Relaxed structures from a DFT study of an adlayer of NiCp on Ni(111)

They can include metastable forms and reference structures, such as a clean host or a free molecule. Learned potentials proposed many of the starting structures, and made any amorphous part.

A slab (C30H30Ni106, net moment 64.3 μB), relaxed in rev-vdW-DF2 with the first 50 atoms held:
166
Lattice="12.3637 0 0 -6.1818 10.7072 0 0 0 25" pbc="T T F"
Ni 0 0 6
Ni 2.473 0 6
Ni 4.946 0 6
Ni 7.418 0 6
Ni 9.891 0 6
Ni -1.236 2.141 6
Ni 1.236 2.141 6
Ni 3.709 2.141 6
Ni 6.182 2.141 6
Ni 8.655 2.141 6
Ni -2.473 4.283 6
Ni 0 4.283 6
Ni 2.473 4.283 6
Ni 4.946 4.283 6
Ni 7.418 4.283 6
Ni -3.709 6.424 6
Ni -1.236 6.424 6
Ni 1.236 6.424 6
Ni 3.709 6.424 6
Ni 6.182 6.424 6
Ni -4.946 8.566 6
Ni -2.473 8.566 6
Ni 0 8.566 6
Ni 2.473 8.566 6
Ni 4.946 8.566 6
Ni 0 1.428 8.019
Ni 2.473 1.428 8.019
Ni 4.946 1.428 8.019
Ni 7.418 1.428 8.019
Ni 9.891 1.428 8.019
Ni -1.236 3.569 8.019
Ni 1.236 3.569 8.019
Ni 3.709 3.569 8.019
Ni 6.182 3.569 8.019
Ni 8.655 3.569 8.019
Ni -2.473 5.71 8.019
Ni 0 5.71 8.019
Ni 2.473 5.71 8.019
Ni 4.946 5.71 8.019
Ni 7.418 5.71 8.019
Ni -3.709 7.852 8.019
Ni -1.236 7.852 8.019
Ni 1.236 7.852 8.019
Ni 3.709 7.852 8.019
Ni 6.182 7.852 8.019
Ni -4.946 9.993 8.019
Ni -2.473 9.993 8.019
Ni 0 9.993 8.019
Ni 2.473 9.993 8.019
Ni 4.946 9.993 8.019
Ni 3.696 0.713 10.024
Ni 6.185 0.699 10.009
Ni 8.658 0.707 10.02
Ni 11.135 0.733 10.046
Ni 2.452 2.856 10.03
Ni 4.93 2.851 10.008
Ni 7.421 2.868 10.037
Ni 9.904 2.869 10.018
Ni 3.714 4.986 10.012
Ni 8.628 4.984 10.045
Ni -2.474 7.132 10.024
Ni -0.002 7.133 10.04
Ni 2.462 7.135 10.02
Ni 4.96 7.129 10.036
Ni -3.716 9.278 10.049
Ni -1.241 9.273 10
Ni 1.249 9.293 10.023
Ni 3.72 9.272 10.03
Ni 6.176 9.275 10.048
Ni 1.231 0.72 10.05
Ni -0.012 2.878 10.067
Ni -1.222 5.024 10.06
Ni 1.218 5.004 10.068
Ni 6.192 4.975 10.064
Ni 7.41 7.131 10.05
Ni 0.04 8.616 11.948
Ni 4.921 0.004 11.99
Ni 3.673 2.122 12.03
Ni 6.163 2.114 11.951
Ni 8.676 2.109 11.967
Ni 2.469 4.295 11.988
Ni -2.459 4.353 11.984
Ni 3.691 6.428 11.972
Ni 8.634 6.408 11.998
Ni -2.485 8.6 12.027
Ni 2.475 8.588 12.036
Ni 3.717 10.686 11.995
Ni 2.458 0.009 12.09
Ni 7.421 0.035 12.105
Ni 1.215 2.15 12.079
Ni 11.09 2.163 12.124
Ni 4.923 4.213 12.064
Ni 6.183 6.385 12.07
Ni -1.232 6.509 12.143
Ni 1.265 6.456 12.113
Ni 4.932 8.544 12.079
Ni 7.382 8.572 12.085
Ni 6.184 10.655 12.067
Ni -0.022 4.335 12.22
Ni 7.456 4.183 12.357
C 0.087 2.668 13.741
C -2.046 7.58 13.732
H -2.442 8.705 13.658
C 5.979 5.035 13.763
Ni 5.034 1.479 13.915
H 1.03 2.03 13.853
Ni 9.541 3.131 13.921
H 5.934 6.153 13.901
Ni 7.387 2.051 14.034
C 4.735 4.289 14.038
Ni 2.777 7.275 13.959
Ni -4.848 10.003 14.045
H 1.382 10.115 13.988
H 3.769 4.797 14.096
H 8.27 6.709 14.134
H 11.153 0.884 14.247
C -1.126 1.973 14.292
Ni -1.463 5.215 14.283
C -3.037 6.726 14.421
H 0.087 7.974 14.384
C 0.185 3.939 14.515
C 7.05 4.323 14.508
H 1.13 4.483 14.591
C -0.865 7.495 14.597
C 7.144 0.149 14.701
H -1.111 9.996 14.769
H 7.936 4.836 14.876
C 5.024 3.201 14.966
H 3.549 9.713 15.032
H 5.359 7.745 15.074
C 5.761 0.027 15.186
C 6.431 3.299 15.312
C 10.759 2.716 15.44
C 4.323 7.643 15.376
C 3.359 8.698 15.36
H 3.224 0.939 15.596
C -0.764 3.882 15.601
C 2.421 0.217 15.722
H 4.279 2.918 15.722
C -2.522 6.292 15.663
C 7.913 0.691 15.78
H 8.995 0.757 15.806
C -1.171 6.777 15.757
C 2.117 8.167 15.818
H -2.68 8.963 15.765
C -3.617 9.508 15.771
C 1.047 0.525 15.878
H 0.626 1.521 15.945
C 3.68 6.473 15.86
C -4.914 8.941 15.926
H 4.153 5.515 16.047
H 7.23 7.883 16.039
H 1.201 8.727 15.975
C 6.507 10.012 15.988
C 2.317 6.785 16.1
H 5.439 9.914 16.151
H 10.202 2.283 16.273
H 6.815 3.009 16.287
H -3.071 5.771 16.448
H 1.573 6.087 16.476
C 5.782 0.385 16.575
H -0.628 4.369 16.566
H -0.506 6.634 16.605
C 7.066 0.787 16.923
H 4.918 0.364 17.239
H 7.374 1.147 17.905

A slab (C30H30Ni106, net moment 64.3 μB), relaxed in rev-vdW-DF2 with the first 50 atoms held:
166
Lattice="12.3637 0 0 -6.1818 10.7072 0 0 0 25" pbc="T T F"
Ni 0 0 6
Ni 2.473 0 6
Ni 4.946 0 6
Ni 7.418 0 6
Ni 9.891 0 6
Ni -1.236 2.141 6
Ni 1.236 2.141 6
Ni 3.709 2.141 6
Ni 6.182 2.141 6
Ni 8.655 2.141 6
Ni -2.473 4.283 6
Ni 0 4.283 6
Ni 2.473 4.283 6
Ni 4.946 4.283 6
Ni 7.418 4.283 6
Ni -3.709 6.424 6
Ni -1.236 6.424 6
Ni 1.236 6.424 6
Ni 3.709 6.424 6
Ni 6.182 6.424 6
Ni -4.946 8.566 6
Ni -2.473 8.566 6
Ni 0 8.566 6
Ni 2.473 8.566 6
Ni 4.946 8.566 6
Ni 0 1.428 8.019
Ni 2.473 1.428 8.019
Ni 4.946 1.428 8.019
Ni 7.418 1.428 8.019
Ni 9.891 1.428 8.019
Ni -1.236 3.569 8.019
Ni 1.236 3.569 8.019
Ni 3.709 3.569 8.019
Ni 6.182 3.569 8.019
Ni 8.655 3.569 8.019
Ni -2.473 5.71 8.019
Ni 0 5.71 8.019
Ni 2.473 5.71 8.019
Ni 4.946 5.71 8.019
Ni 7.418 5.71 8.019
Ni -3.709 7.852 8.019
Ni -1.236 7.852 8.019
Ni 1.236 7.852 8.019
Ni 3.709 7.852 8.019
Ni 6.182 7.852 8.019
Ni -4.946 9.993 8.019
Ni -2.473 9.993 8.019
Ni 0 9.993 8.019
Ni 2.473 9.993 8.019
Ni 4.946 9.993 8.019
Ni 1.239 0.707 10.026
Ni 3.719 0.715 10.027
Ni 6.191 0.714 10.03
Ni 8.668 0.706 10.041
Ni 11.12 0.687 10.037
Ni 0.021 2.856 10.012
Ni 2.482 2.857 10.017
Ni 4.935 2.854 10.018
Ni 7.408 2.87 10.002
Ni 9.882 2.868 10.015
Ni 1.221 5.001 10.043
Ni 3.706 5.011 10.015
Ni 6.189 5 10.021
Ni -2.462 7.132 10.044
Ni 4.938 7.141 10.023
Ni 7.42 7.141 10.011
Ni -3.692 9.273 10.017
Ni 6.179 9.295 10.024
Ni -1.238 4.983 10.066
Ni 8.667 4.984 10.06
Ni -0.005 7.139 10.072
Ni 2.469 7.157 10.085
Ni -1.225 9.279 10.059
Ni 1.229 9.28 10.081
Ni 3.69 9.286 10.061
Ni 11.109 2.126 11.906
Ni 1.306 2.112 12.019
Ni 6.172 2.173 11.977
Ni 8.59 2.182 11.964
Ni 2.484 4.298 11.973
Ni 4.937 4.295 12.006
Ni 6.186 6.463 12.022
Ni 8.62 6.452 11.993
Ni -4.942 8.573 11.989
Ni 4.977 8.557 11.976
Ni -3.691 10.674 12.009
Ni 0.048 0.042 12.123
Ni 4.958 0 12.051
Ni 7.414 0.082 12.077
Ni 3.709 2.135 12.093
Ni 0.028 4.226 12.11
Ni 7.378 4.303 12.088
Ni -1.246 6.413 12.087
Ni 1.256 6.416 12.086
Ni 3.729 6.415 12.072
Ni -0.02 8.538 12.149
Ni -2.464 8.579 12.074
Ni 9.971 0.018 12.197
Ni 9.866 4.254 12.206
Ni 2.467 8.543 12.179
C -1.389 5.154 13.736
C 2.738 9.894 13.707
H -1.304 6.291 13.845
Ni -0.087 2.359 13.887
Ni 9.814 2.378 13.947
Ni 6.021 5.163 13.931
H 2.541 8.746 13.896
C 7.84 0.138 14.036
C 3.767 2.334 14.034
H 4.281 3.31 14.008
H 6.778 8.972 14.084
Ni -2.467 10.129 14.053
Ni 1.504 0.583 14.155
Ni 1.035 7.583 14.193
C -0.212 4.426 14.294
H 0.755 4.929 14.319
C 3.949 10.374 14.328
H 0.66 10.461 14.268
C -2.566 4.569 14.401
H 8.828 5.065 14.433
H -3.217 7.949 14.444
H 5.65 1.244 14.531
H 4.837 9.765 14.481
C 4.565 1.235 14.615
C 2.489 2.336 14.779
H 1.899 3.248 14.846
C 8.427 1.161 14.899
C -4.943 9.323 14.908
H 5.021 7.522 15.105
C -3.607 8.728 15.116
C 9.796 0.803 15.162
H 3.509 5.285 15.285
C -0.673 3.564 15.364
C 10.242 3.655 15.422
C 5.375 6.531 15.373
H 7.812 1.794 15.543
C 4.576 5.349 15.479
C 3.849 0.684 15.716
C 6.727 6.176 15.667
H 7.576 6.849 15.687
C 2.561 1.359 15.809
H -0.757 9.192 15.82
C 5.435 4.273 15.854
H -1.028 6.506 15.874
C -0.09 7.053 15.918
C 0.05 8.476 15.942
H 5.136 3.246 16.042
C 6.757 4.781 15.954
H 10.362 1.064 16.057
C 1.209 6.489 16.119
H -0.066 3.255 16.221
H 7.635 4.205 16.229
H 1.441 5.433 16.228
C 1.412 8.773 16.193
C -5.445 9.664 16.197
H 9.666 3.405 16.317
C 2.13 7.556 16.278
H 1.846 9.764 16.279
H 5.946 10.107 16.405
H 4.287 0.127 16.541
H 3.197 7.457 16.455
C -3.39 8.719 16.526
H 1.921 1.322 16.687
H -2.509 8.321 17.027
C -4.485 9.311 17.166
H -4.579 9.479 18.239

A slab (C30H30Ni106, net moment 64.4 μB), relaxed in rev-vdW-DF2 with the first 50 atoms held:
166
Lattice="12.3637 0 0 -6.1818 10.7072 0 0 0 25" pbc="T T F"
Ni 0 0 6
Ni 2.473 0 6
Ni 4.946 0 6
Ni 7.418 0 6
Ni 9.891 0 6
Ni -1.236 2.141 6
Ni 1.236 2.141 6
Ni 3.709 2.141 6
Ni 6.182 2.141 6
Ni 8.655 2.141 6
Ni -2.473 4.283 6
Ni 0 4.283 6
Ni 2.473 4.283 6
Ni 4.946 4.283 6
Ni 7.418 4.283 6
Ni -3.709 6.424 6
Ni -1.236 6.424 6
Ni 1.236 6.424 6
Ni 3.709 6.424 6
Ni 6.182 6.424 6
Ni -4.946 8.566 6
Ni -2.473 8.566 6
Ni 0 8.566 6
Ni 2.473 8.566 6
Ni 4.946 8.566 6
Ni 0 1.428 8.019
Ni 2.473 1.428 8.019
Ni 4.946 1.428 8.019
Ni 7.418 1.428 8.019
Ni 9.891 1.428 8.019
Ni -1.236 3.569 8.019
Ni 1.236 3.569 8.019
Ni 3.709 3.569 8.019
Ni 6.182 3.569 8.019
Ni 8.655 3.569 8.019
Ni -2.473 5.71 8.019
Ni 0 5.71 8.019
Ni 2.473 5.71 8.019
Ni 4.946 5.71 8.019
Ni 7.418 5.71 8.019
Ni -3.709 7.852 8.019
Ni -1.236 7.852 8.019
Ni 1.236 7.852 8.019
Ni 3.709 7.852 8.019
Ni 6.182 7.852 8.019
Ni -4.946 9.993 8.019
Ni -2.473 9.993 8.019
Ni 0 9.993 8.019
Ni 2.473 9.993 8.019
Ni 4.946 9.993 8.019
Ni 1.236 0.715 10.041
Ni 3.702 0.716 10.034
Ni 6.197 0.703 10.041
Ni 8.653 0.7 10.032
Ni 11.134 0.728 10.04
Ni 4.934 2.85 10.013
Ni 2.458 2.858 10.036
Ni 7.419 2.857 10.018
Ni 9.899 2.858 10.018
Ni 3.705 4.993 10.007
Ni 6.197 4.992 10.034
Ni 8.649 5.001 10.034
Ni -2.471 7.131 10.046
Ni -0.009 7.135 10.041
Ni 2.462 7.134 10.024
Ni 4.957 7.139 10.021
Ni 7.435 7.138 10.045
Ni -3.711 9.286 10.038
Ni -1.234 9.281 10.008
Ni 1.25 9.294 10.042
Ni 3.715 9.271 10.031
Ni 6.179 9.275 10.034
Ni -0.012 2.871 10.057
Ni -1.224 5.017 10.085
Ni 1.215 4.994 10.063
Ni 4.925 0.025 12.01
Ni 1.24 2.141 12.045
Ni 3.694 2.146 12.05
Ni 8.658 2.119 11.972
Ni 6.145 2.167 12
Ni 2.497 4.309 12.012
Ni 4.937 4.285 11.996
Ni 9.875 4.304 11.999
Ni 3.748 6.4 11.993
Ni 6.182 6.407 12.007
Ni -2.465 8.614 12.011
Ni 0.026 8.593 11.962
Ni 3.719 10.678 11.989
Ni 2.465 0.011 12.107
Ni 11.102 2.144 12.111
Ni 7.426 4.239 12.091
Ni 1.232 6.433 12.066
Ni 8.628 6.37 12.126
Ni 2.488 8.548 12.051
Ni 4.944 8.545 12.067
Ni 7.382 8.586 12.055
Ni 6.185 10.65 12.05
Ni 7.415 0.039 12.203
Ni -0.013 4.312 12.225
Ni -1.244 6.483 12.185
C 0.173 2.588 13.703
C -2.385 7.57 13.71
H -2.583 8.714 13.717
H 1.538 9.863 13.708
H 1.111 1.921 13.778
Ni 9.609 2.979 13.942
Ni 2.643 7.025 13.899
Ni 5.043 1.414 13.984
Ni 7.384 2.061 14.035
C -3.575 6.766 14.077
H 7.799 7.243 14.132
Ni -4.9 10.018 14.061
H 11.247 0.821 14.234
Ni -1.461 5.008 14.213
C 7.298 0.026 14.332
C -1.025 1.909 14.286
H 4.308 3.595 14.307
C 0.314 3.851 14.462
H 6.8 4.324 14.472
H 1.256 4.396 14.487
C -1.31 7.151 14.612
H -0.911 9.801 14.619
H -0.34 7.64 14.669
C -0.205 10.56 14.97
C 4.971 3.175 15.08
H 5.144 6.361 15.1
C 6.382 3.586 15.174
C -3.167 5.908 15.172
H 4.259 8.924 15.207
C 8.176 0.573 15.345
H 9.26 0.563 15.262
C -1.462 2.664 15.444
C 4.138 6.689 15.351
C 3.669 8.039 15.419
C -0.599 3.819 15.574
C 3.033 5.831 15.636
C -1.874 6.314 15.625
H 3.446 0.464 15.707
H 3.071 4.75 15.68
H 8.502 5.303 15.752
C 2.278 8.007 15.758
C -3.69 10.656 15.787
C 1.219 0.573 15.88
H 1.039 1.644 15.915
C 1.892 6.645 15.884
H -3.099 8.504 15.886
H 1.636 8.865 15.926
C -3.885 9.25 15.857
C 7.081 8.998 15.957
C 6.416 10.258 15.978
H 0.899 6.286 16.136
H 6.608 8.024 16.055
H 5.35 10.414 16.114
H 10.342 2.247 16.285
C 6.15 0.171 16.36
C 4.534 2.903 16.409
H -0.421 4.318 16.527
C 7.45 0.615 16.574
C 6.716 3.557 16.561
H -1.445 6.11 16.604
H 3.531 2.585 16.695
H 7.693 3.786 16.986
H 5.373 0.101 17.118
C 5.602 3.123 17.294
H 7.853 0.951 17.529
H 5.578 2.952 18.37

A slab (C35H35Ni107, net moment 64.9 μB), relaxed in rev-vdW-DF2 with the first 50 atoms held:
177
Lattice="12.3637 0 0 -6.1818 10.7072 0 0 0 25" pbc="T T F"
Ni 0 0 6
Ni 2.473 0 6
Ni 4.946 0 6
Ni 7.418 0 6
Ni 9.891 0 6
Ni -1.236 2.141 6
Ni 1.236 2.141 6
Ni 3.709 2.141 6
Ni 6.182 2.141 6
Ni 8.655 2.141 6
Ni -2.473 4.283 6
Ni 0 4.283 6
Ni 2.473 4.283 6
Ni 4.946 4.283 6
Ni 7.418 4.283 6
Ni -3.709 6.424 6
Ni -1.236 6.424 6
Ni 1.236 6.424 6
Ni 3.709 6.424 6
Ni 6.182 6.424 6
Ni -4.946 8.566 6
Ni -2.473 8.566 6
Ni 0 8.566 6
Ni 2.473 8.566 6
Ni 4.946 8.566 6
Ni 0 1.428 8.019
Ni 2.473 1.428 8.019
Ni 4.946 1.428 8.019
Ni 7.418 1.428 8.019
Ni 9.891 1.428 8.019
Ni -1.236 3.569 8.019
Ni 1.236 3.569 8.019
Ni 3.709 3.569 8.019
Ni 6.182 3.569 8.019
Ni 8.655 3.569 8.019
Ni -2.473 5.71 8.019
Ni 0 5.71 8.019
Ni 2.473 5.71 8.019
Ni 4.946 5.71 8.019
Ni 7.418 5.71 8.019
Ni -3.709 7.852 8.019
Ni -1.236 7.852 8.019
Ni 1.236 7.852 8.019
Ni 3.709 7.852 8.019
Ni 6.182 7.852 8.019
Ni -4.946 9.993 8.019
Ni -2.473 9.993 8.019
Ni 0 9.993 8.019
Ni 2.473 9.993 8.019
Ni 4.946 9.993 8.019
Ni 1.245 0.728 10.007
Ni 6.184 0.712 10.03
Ni 8.648 0.718 10.02
Ni 11.13 0.717 10.006
Ni 0 2.858 10.026
Ni 4.929 2.856 10.045
Ni 7.419 2.858 10.037
Ni 9.879 2.864 10.034
Ni -1.239 5.001 10.011
Ni 6.176 5.003 10.04
Ni 8.648 4.999 10.049
Ni -2.486 7.137 10.034
Ni 0 7.146 10.033
Ni 4.932 7.12 10.036
Ni 7.404 7.121 10.049
Ni -3.705 9.277 9.996
Ni -1.24 9.283 10.038
Ni 3.701 9.268 10.02
Ni 6.187 9.278 9.99
Ni 3.722 0.73 10.051
Ni 2.483 2.862 10.057
Ni 1.246 4.995 10.051
Ni 3.698 5.01 10.085
Ni 2.475 7.145 10.072
Ni 1.238 9.287 10.061
Ni 0.012 0.005 11.965
Ni 4.967 -0.001 12.044
Ni 1.196 2.142 12.037
Ni 6.191 2.128 12.005
Ni 11.106 2.15 11.999
Ni -0.039 4.3 12.03
Ni 4.977 4.267 12.042
Ni 7.429 4.285 12.044
Ni -1.262 6.449 12.024
Ni 1.188 6.419 12.035
Ni -4.932 8.563 11.994
Ni -2.499 8.57 12.05
Ni 4.975 8.594 11.958
Ni -3.714 10.666 11.98
Ni 3.72 10.704 11.972
Ni 7.434 0.073 12.103
Ni 8.67 2.12 12.069
Ni -2.48 4.293 12.061
Ni 2.444 4.284 12.136
Ni 8.65 6.426 12.073
Ni 6.154 6.452 12.128
Ni -0.035 8.57 12.056
Ni 2.403 8.618 12.114
Ni 3.699 2.126 12.203
Ni 3.643 6.429 12.215
C 4.977 7.645 13.72
H 5.242 8.749 13.714
H 1.122 1.928 13.805
C 2.122 2.494 13.76
Ni -1.21 5.072 13.918
Ni -3.906 9.335 13.93
H 8.341 3.366 14.027
C 3.584 7.335 14.046
H 2.827 8.147 14.025
Ni 9.113 0.382 14.115
Ni 5.194 2.764 14.062
Ni 3.837 4.777 14.138
Ni 6.281 4.954 14.055
Ni 0.996 9.536 14.054
H 11.945 0.061 14.174
H 3.202 0.591 14.194
H -1.489 7.947 14.184
C 3.26 1.689 14.254
H -1.369 2.56 14.424
C 2.141 3.74 14.557
H 1.258 4.374 14.638
C 5.83 6.821 14.603
C -0.685 8.441 14.728
C 11.085 0.345 14.78
C 7.604 3.618 14.798
C 10.6 1.681 14.936
H 6.807 7.183 14.91
H 0.787 6.784 14.99
H 6.805 1.567 15.1
H -1.498 10.502 15.078
C 3.57 6.426 15.174
C 0.493 7.805 15.222
C -0.724 9.769 15.255
C 3.808 2.332 15.427
C 6.725 2.621 15.401
H 6.459 9.165 15.392
C 4.932 6.109 15.497
C 3.109 3.585 15.608
H 8.421 5.526 15.61
H -2.243 4.21 15.661
C 7.735 4.691 15.721
C -4.92 9.486 15.711
C 4.166 10.216 15.665
H -3.824 7.519 15.807
H 4.301 9.149 15.817
C -1.325 4.753 15.929
H 2.731 6.308 15.862
C 9.616 1.672 15.966
C -3.844 8.583 16.027
C 1.181 8.731 16.043
C 0.426 9.949 16.064
H 4.258 1.778 16.248
H 0.1 3.027 16.274
C 9.464 0.345 16.406
H 9.096 2.529 16.379
H 5.238 5.647 16.434
H 0.84 0.856 16.464
C -0.21 4.036 16.533
H -2.206 6.742 16.54
C -4.696 10.686 16.472
H 6.838 0.134 16.636
H 3.098 4.133 16.55
H 2.106 8.539 16.579
C -1.437 5.993 16.677
C 6.497 3.063 16.761
C 7.092 4.298 16.945
C -3.007 9.231 16.971
H 8.823 0.022 17.22
C -3.542 10.513 17.238
H -2.116 8.806 17.428
H 5.92 2.528 17.515
C 0.35 4.835 17.512
C -0.412 6.048 17.603
H 3.064 0.535 17.927
H 7.071 4.891 17.859
H 1.199 4.572 18.143
H -0.22 6.866 18.297

A slab (C35H35Ni107, net moment 64.6 μB), relaxed in rev-vdW-DF2 with the first 50 atoms held:
177
Lattice="12.3637 0 0 -6.1818 10.7072 0 0 0 25" pbc="T T F"
Ni 0 0 6
Ni 2.473 0 6
Ni 4.946 0 6
Ni 7.418 0 6
Ni 9.891 0 6
Ni -1.236 2.141 6
Ni 1.236 2.141 6
Ni 3.709 2.141 6
Ni 6.182 2.141 6
Ni 8.655 2.141 6
Ni -2.473 4.283 6
Ni 0 4.283 6
Ni 2.473 4.283 6
Ni 4.946 4.283 6
Ni 7.418 4.283 6
Ni -3.709 6.424 6
Ni -1.236 6.424 6
Ni 1.236 6.424 6
Ni 3.709 6.424 6
Ni 6.182 6.424 6
Ni -4.946 8.566 6
Ni -2.473 8.566 6
Ni 0 8.566 6
Ni 2.473 8.566 6
Ni 4.946 8.566 6
Ni 0 1.428 8.019
Ni 2.473 1.428 8.019
Ni 4.946 1.428 8.019
Ni 7.418 1.428 8.019
Ni 9.891 1.428 8.019
Ni -1.236 3.569 8.019
Ni 1.236 3.569 8.019
Ni 3.709 3.569 8.019
Ni 6.182 3.569 8.019
Ni 8.655 3.569 8.019
Ni -2.473 5.71 8.019
Ni 0 5.71 8.019
Ni 2.473 5.71 8.019
Ni 4.946 5.71 8.019
Ni 7.418 5.71 8.019
Ni -3.709 7.852 8.019
Ni -1.236 7.852 8.019
Ni 1.236 7.852 8.019
Ni 3.709 7.852 8.019
Ni 6.182 7.852 8.019
Ni -4.946 9.993 8.019
Ni -2.473 9.993 8.019
Ni 0 9.993 8.019
Ni 2.473 9.993 8.019
Ni 4.946 9.993 8.019
Ni 1.249 0.72 10.024
Ni 6.179 0.718 10.026
Ni 8.655 0.724 10.02
Ni 11.132 0.714 10.019
Ni -0.009 2.848 10.026
Ni 2.482 2.865 10.047
Ni 4.945 2.854 10.038
Ni 7.429 2.853 10.038
Ni 9.885 2.861 10.048
Ni -1.24 5.004 10.002
Ni 1.251 4.99 10.044
Ni 6.187 5.001 10.037
Ni 8.657 5.006 10.042
Ni 2.486 7.128 10.041
Ni 4.947 7.117 10.03
Ni -2.481 7.15 10.032
Ni 0.011 7.154 10.032
Ni -3.699 9.284 10.029
Ni 1.23 9.288 10.037
Ni 3.716 9.267 10.003
Ni 6.198 9.276 10.008
Ni 3.709 0.727 10.054
Ni 3.701 4.995 10.08
Ni 7.412 7.136 10.064
Ni -1.233 9.273 10.057
Ni 0.011 0.004 11.98
Ni 4.96 0.019 12.008
Ni 7.441 0.068 12.046
Ni 1.206 2.138 12.014
Ni 6.211 2.145 12.036
Ni 11.093 2.131 12.048
Ni -0.036 4.298 11.988
Ni 4.99 4.268 12.047
Ni 7.456 4.271 12.027
Ni 1.225 6.421 12.01
Ni -1.241 6.463 11.992
Ni 2.458 8.587 11.997
Ni 4.97 8.579 11.968
Ni 3.713 10.675 11.972
Ni 3.735 2.146 12.14
Ni 8.672 2.132 12.116
Ni -2.472 4.29 12.066
Ni -3.684 6.423 12.057
Ni 3.701 6.419 12.143
Ni 6.188 6.407 12.131
Ni -4.889 8.599 12.061
Ni -2.493 8.577 12.096
Ni 0.013 8.584 12.131
Ni -3.702 10.67 12.066
Ni 2.469 4.281 12.184
C 5.09 7.508 13.642
C 2.097 2.758 13.681
H 5.179 8.657 13.677
H 1.111 2.155 13.751
Ni -1.142 5.099 13.866
H -1.101 8.02 13.882
Ni 1.544 9.576 13.986
Ni 9.403 0.633 14.098
Ni 5.138 2.825 14.086
Ni 6.369 4.859 14.084
Ni -3.734 9.318 14.141
H 3.199 0.901 14.226
Ni 3.905 4.937 14.193
H 5.969 10.617 14.156
C 3.241 1.992 14.26
C 6.224 6.853 14.348
C 3.873 7.029 14.335
H 7.22 7.287 14.3
H 2.946 7.595 14.261
C -0.253 8.541 14.359
H 8.487 3.923 14.459
C 2.036 4.017 14.456
H 1.138 4.635 14.475
H -0.987 10.666 14.508
H -0.831 2.506 14.559
H 6.934 1.863 14.729
C 11.321 0.282 14.759
C -0.3 9.898 14.851
C 11.014 1.657 14.998
H 1.052 6.82 14.97
C 0.786 7.867 15.094
C 7.749 3.861 15.27
C 6.804 2.748 15.384
C 3.663 2.677 15.466
H -2.017 4.024 15.453
C 5.699 6.221 15.537
C 4.272 6.359 15.544
C 2.914 3.898 15.585
H 4.232 9.119 15.628
C 4.256 10.201 15.558
C -1.191 4.64 15.827
H -2.209 6.62 15.813
H 6.315 8.95 15.787
H 1.263 0.704 15.867
C -4.995 9.168 15.873
C 0.682 10.038 15.859
C -4.4 10.458 15.937
C 9.988 1.709 15.992
C 1.355 8.778 16.003
H -4.109 7.125 16.097
C -3.966 8.199 16.052
C -1.435 5.996 16.238
C -2.747 8.891 16.241
C -3.014 10.271 16.174
H 3.914 0.336 16.301
C 9.655 0.392 16.342
H 4.103 2.208 16.338
H 7.049 0.235 16.425
H 9.542 2.591 16.436
H 6.272 5.975 16.428
H 3.658 6.282 16.442
H -1.773 8.456 16.424
H 2.767 4.423 16.525
C 7.947 4.385 16.573
H 0.229 3.106 16.688
C -0.16 4.122 16.697
H 2.155 8.555 16.706
C 6.484 2.651 16.782
H 8.629 5.189 16.843
H 8.949 0.114 17.117
H 5.83 1.913 17.244
C -0.561 6.303 17.278
C 7.156 3.655 17.481
C 0.222 5.138 17.559
H -0.491 7.252 17.808
H 0.978 5.064 18.341
H 7.089 3.839 18.553
